Relaxed structures: I41/a AgTcO4(001) on Fm-3m HfO2(110)

2 cells of AgTcO4(001) on 3 of HfO2(110), with [100] along [001]; the film is strained by +2.2% and −3.6% in the plane and +0.9% along its normal. The learned potential PET-MAD placed the film on the substrate, for up to three pairs of terminations. DFT then relaxed up to 6 Å on each side of the interface, with the rest of the substrate held and the rest of the film rigid, and the same atoms of each slab alone.

The interface (16 Ag, 33 Hf, 130 O and 16 Tc atoms), relaxed in r2SCAN+rVV10:
195
Lattice="0 5.0379 0 -10.6871 0 0 0 0 56" pbc="T T F"
O -8.905 1.212 6.644
O -5.343 1.212 6.644
O -1.781 1.212 6.644
O -8.905 3.824 6.642
O -5.343 3.824 6.642
O -1.781 3.824 6.642
Hf -7.124 5.034 6.899
Hf -3.561 5.034 6.899
Hf 0.001 5.034 6.899
Hf -8.904 2.517 8.297
Hf -5.342 2.517 8.297
Hf -1.779 2.517 8.297
O -10.686 1.262 8.469
O -7.124 1.262 8.469
O -3.561 1.262 8.469
O -10.685 3.763 8.468
O -7.123 3.763 8.468
O -3.56 3.763 8.468
O -8.905 1.262 10.249
O -5.343 1.262 10.249
O -1.78 1.262 10.249
O -8.905 3.783 10.248
O -5.343 3.783 10.248
O -1.781 3.783 10.248
Hf -7.126 0 10.32
Hf -3.563 0 10.32
Hf -0.001 0 10.32
O -7.125 1.26 12.034
O -3.562 1.26 12.034
O 0 1.26 12.034
Hf -8.906 2.519 12.034
Hf -5.343 2.519 12.034
Hf -1.781 2.519 12.034
O -7.125 3.779 12.034
O -3.562 3.779 12.034
O 0 3.779 12.034
Hf -7.125 0 13.816
Hf -3.562 0 13.816
Hf 0 0 13.816
O -8.906 1.26 13.816
O -5.343 1.26 13.816
O -1.781 1.26 13.816
O -8.906 3.779 13.816
O -5.343 3.779 13.816
O -1.781 3.779 13.816
O -7.125 1.26 15.597
O -3.562 1.26 15.597
O 0 1.26 15.597
Hf -8.906 2.519 15.597
Hf -5.343 2.519 15.597
Hf -1.781 2.519 15.597
O -7.125 3.779 15.597
O -3.562 3.779 15.597
O 0 3.779 15.597
Hf -7.125 0 17.378
Hf -3.562 0 17.378
Hf 0 0 17.378
O -8.906 1.26 17.378
O -5.343 1.26 17.378
O -1.781 1.26 17.378
O -8.906 3.779 17.378
O -5.343 3.779 17.378
O -1.781 3.779 17.378
O -7.125 1.26 19.159
O -3.562 1.26 19.159
O 0 1.26 19.159
Hf -8.906 2.519 19.159
Hf -5.343 2.519 19.159
Hf -1.781 2.519 19.159
O -7.125 3.779 19.159
O -3.562 3.779 19.159
O 0 3.779 19.159
O -8.902 1 20.892
O -5.357 1.025 20.917
Hf -10.671 4.997 20.899
Hf -7.13 5 20.891
Hf -3.573 5.02 20.865
O -1.769 1.035 20.962
O -8.931 3.525 21.018
O -1.75 3.55 20.964
O -5.353 3.55 20.971
O -3.568 1.468 22.698
O -3.535 3.957 22.675
O -10.654 1.478 22.785
O -7.139 1.49 22.785
O -7.115 3.996 22.776
O -0.053 3.982 22.818
Hf -5.357 2.64 22.92
Hf -1.769 2.594 22.867
Hf -8.894 2.666 22.999
Hf -3.588 0.114 24.251
Hf -10.627 0.161 24.418
Hf -7.099 0.168 24.407
O -5.304 1.286 24.54
O -5.282 3.884 24.537
O -1.804 1.234 24.562
O -8.896 1.296 24.624
O -1.926 3.802 24.625
O -8.877 3.904 24.616
Ag -2.755 2.684 26.335
O -0.236 0.071 26.575
O -6.771 0.226 26.658
O -4.949 2.419 27.047
O -9.847 2.524 27.122
Tc -5.876 1.222 27.824
Tc -0.073 1.272 27.825
Ag -8.299 3.902 27.877
O -1.653 1.824 28.245
O -4.787 0.267 28.716
O -7.1 1.95 28.795
O -9.87 0.432 29.049
O -10.169 2.905 29.831
O -7.15 4.406 29.891
O -1.862 4.452 29.868
O -4.72 2.833 29.961
Ag -3.305 1.089 30.727
Tc -0.676 3.665 30.824
Ag -8.605 1.161 30.886
Tc -5.951 3.619 30.865
O -1.448 2.408 31.722
O -6.745 2.424 31.831
O -10.595 4.821 31.849
O -5.211 4.844 31.826
O -9.408 2.424 32.787
O -4.064 2.424 32.787
O -7.92 4.829 32.783
O -2.576 4.829 32.783
Ag -5.992 1.107 33.775
Ag -0.648 1.107 33.775
Tc -8.663 3.628 33.765
Tc -3.319 3.628 33.765
O -7.42 2.863 34.697
O -2.076 2.863 34.697
O -9.902 4.392 34.701
O -4.558 4.392 34.701
O -7.417 0.345 35.688
O -2.073 0.345 35.688
O -9.902 1.873 35.69
O -4.558 1.873 35.69
Tc -8.661 1.107 36.621
Tc -3.317 1.107 36.621
Ag -5.992 3.628 36.615
Ag -0.649 3.628 36.615
O -7.922 2.31 37.604
O -2.579 2.31 37.604
O -9.405 4.94 37.599
O -4.062 4.94 37.599
O -10.592 2.31 38.555
O -5.248 2.31 38.555
O -6.736 4.943 38.559
O -1.392 4.943 38.559
Tc -5.991 1.109 39.538
Tc -0.647 1.109 39.538
Ag -8.663 3.626 39.547
Ag -3.32 3.626 39.547
O -10.091 0.344 40.469
O -4.748 0.344 40.469
O -7.23 1.873 40.473
O -1.886 1.873 40.473
O -10.088 2.864 41.46
O -4.745 2.864 41.46
O -7.23 4.392 41.462
O -1.887 4.392 41.462
Ag -8.664 1.109 42.387
Ag -3.321 1.109 42.387
Tc -5.989 3.626 42.394
Tc -0.646 3.626 42.394
O -6.734 2.421 43.371
O -1.39 2.421 43.371
O -10.594 4.829 43.376
O -5.25 4.829 43.376
O -9.429 2.422 44.375
O -4.085 2.422 44.375
O -7.899 4.831 44.373
O -2.556 4.831 44.373
Tc -8.66 3.625 45.34
Tc -3.316 3.625 45.34
Ag -5.99 1.101 45.424
Ag -0.646 1.101 45.424
O -7.428 2.838 46.265
O -2.085 2.838 46.265
O -9.884 4.41 46.276
O -4.54 4.41 46.276
O -7.45 0.275 47.433
O -2.106 0.275 47.433
O -9.859 1.934 47.427
O -4.516 1.934 47.427
Ag -5.992 3.618 48.2
Ag -0.648 3.618 48.2
Tc -8.659 1.102 48.371
Tc -3.315 1.102 48.371
O -7.816 2.245 49.321
O -2.473 2.245 49.321
O -9.508 4.999 49.318
O -4.165 4.999 49.318

The strained slab of I41/a AgTcO4(001) alone (16 Ag, 64 O and 16 Tc atoms), relaxed in r2SCAN+rVV10:
96
Lattice="0 5.0379 0 -10.6871 0 0 0 0 35.84" pbc="T T F"
O -10.477 2.232 6.704
O -5.136 2.229 6.702
O -6.773 4.975 6.705
O -1.427 4.979 6.703
Tc -5.954 1.084 7.669
Tc -0.609 1.086 7.668
Ag -8.627 3.602 7.851
Ag -3.283 3.602 7.853
O -10.073 0.272 8.604
O -4.729 0.272 8.604
O -7.176 1.899 8.604
O -1.832 1.9 8.603
O -10.075 2.825 9.73
O -4.732 2.825 9.73
O -7.178 4.385 9.724
O -1.834 4.385 9.724
Ag -8.629 1.084 10.623
Ag -3.285 1.085 10.623
Tc -5.957 3.604 10.672
Tc -0.614 3.605 10.672
O -6.718 2.397 11.638
O -1.374 2.397 11.638
O -10.546 4.812 11.642
O -5.203 4.813 11.642
O -9.377 2.404 12.629
O -4.034 2.404 12.629
O -7.889 4.808 12.624
O -2.546 4.808 12.624
Ag -5.961 1.087 13.616
Ag -0.617 1.087 13.616
Tc -8.632 3.608 13.607
Tc -3.288 3.608 13.607
O -7.389 2.843 14.538
O -2.045 2.843 14.538
O -9.871 4.372 14.542
O -4.527 4.372 14.542
O -7.386 0.325 15.53
O -2.042 0.325 15.53
O -9.871 1.853 15.532
O -4.528 1.853 15.532
Tc -8.63 1.087 16.463
Tc -3.287 1.087 16.463
Ag -5.962 3.608 16.457
Ag -0.618 3.608 16.457
O -7.891 2.29 17.446
O -2.548 2.29 17.446
O -9.375 4.92 17.441
O -4.031 4.92 17.441
O -10.561 2.289 18.397
O -5.217 2.289 18.397
O -6.705 4.923 18.401
O -1.362 4.923 18.401
Tc -5.96 1.089 19.379
Tc -0.617 1.089 19.379
Ag -8.633 3.606 19.388
Ag -3.289 3.606 19.388
O -10.061 0.324 20.311
O -4.717 0.324 20.311
O -7.199 1.853 20.314
O -1.856 1.853 20.314
O -10.058 2.844 21.302
O -4.714 2.844 21.302
O -7.199 4.372 21.304
O -1.856 4.372 21.304
Ag -8.633 1.089 22.229
Ag -3.29 1.089 22.229
Tc -5.959 3.606 22.235
Tc -0.615 3.606 22.235
O -6.703 2.401 23.213
O -1.359 2.401 23.213
O -10.563 4.809 23.218
O -5.22 4.809 23.218
O -9.398 2.402 24.217
O -4.055 2.402 24.217
O -7.868 4.811 24.215
O -2.525 4.811 24.215
Tc -8.629 3.604 25.182
Tc -3.286 3.604 25.182
Ag -5.959 1.081 25.266
Ag -0.616 1.081 25.266
O -7.398 2.817 26.107
O -2.054 2.817 26.107
O -9.853 4.39 26.117
O -4.51 4.39 26.117
O -7.419 0.255 27.274
O -2.076 0.255 27.274
O -9.828 1.914 27.268
O -4.485 1.914 27.268
Ag -5.961 3.598 28.042
Ag -0.617 3.598 28.042
Tc -8.628 1.082 28.212
Tc -3.284 1.082 28.212
O -7.785 2.225 29.163
O -2.442 2.225 29.163
O -9.477 4.979 29.16
O -4.134 4.979 29.16
